Relaxed crystal structures

Na2CrSe2 (Ibam), relaxed in r2SCAN+rVV10:
{"group": "Ibam", "cell": {"a": 7.045, "b": 11.135, "c": 6.028}, "sites": [["Cr", "4a", 0, 0, 0.25], ["Na", "8j", 0.1416, 0.3561, 0], ["Se", "8j", 0.2301, 0.1046, 0]]}

CrSe (P4/nmm), relaxed in r2SCAN+rVV10:
{"group": "P4/nmm", "origin": 1, "cell": {"a": 4.639, "c": 3.985}, "sites": [["Cr", "2a", 0, 0, 0], ["Se", "2c", 0, 0.5, 0.2338]]}

CrSe (P42/mmc), relaxed in r2SCAN+rVV10:
{"group": "P4_2/mmc", "cell": {"a": 3.71, "c": 6.821}, "sites": [["Cr", "2c", 0, 0.5, 0], ["Se", "2e", 0, 0, 0.25]]}

NaCrSe (P4/nmm), relaxed in r2SCAN+rVV10:
{"group": "P4/nmm", "origin": 1, "cell": {"a": 4.115, "c": 7.089}, "sites": [["Cr", "2a", 0, 0, 0], ["Se", "2c", 0, 0.5, 0.2327], ["Na", "2c", 0, 0.5, 0.6507]]}
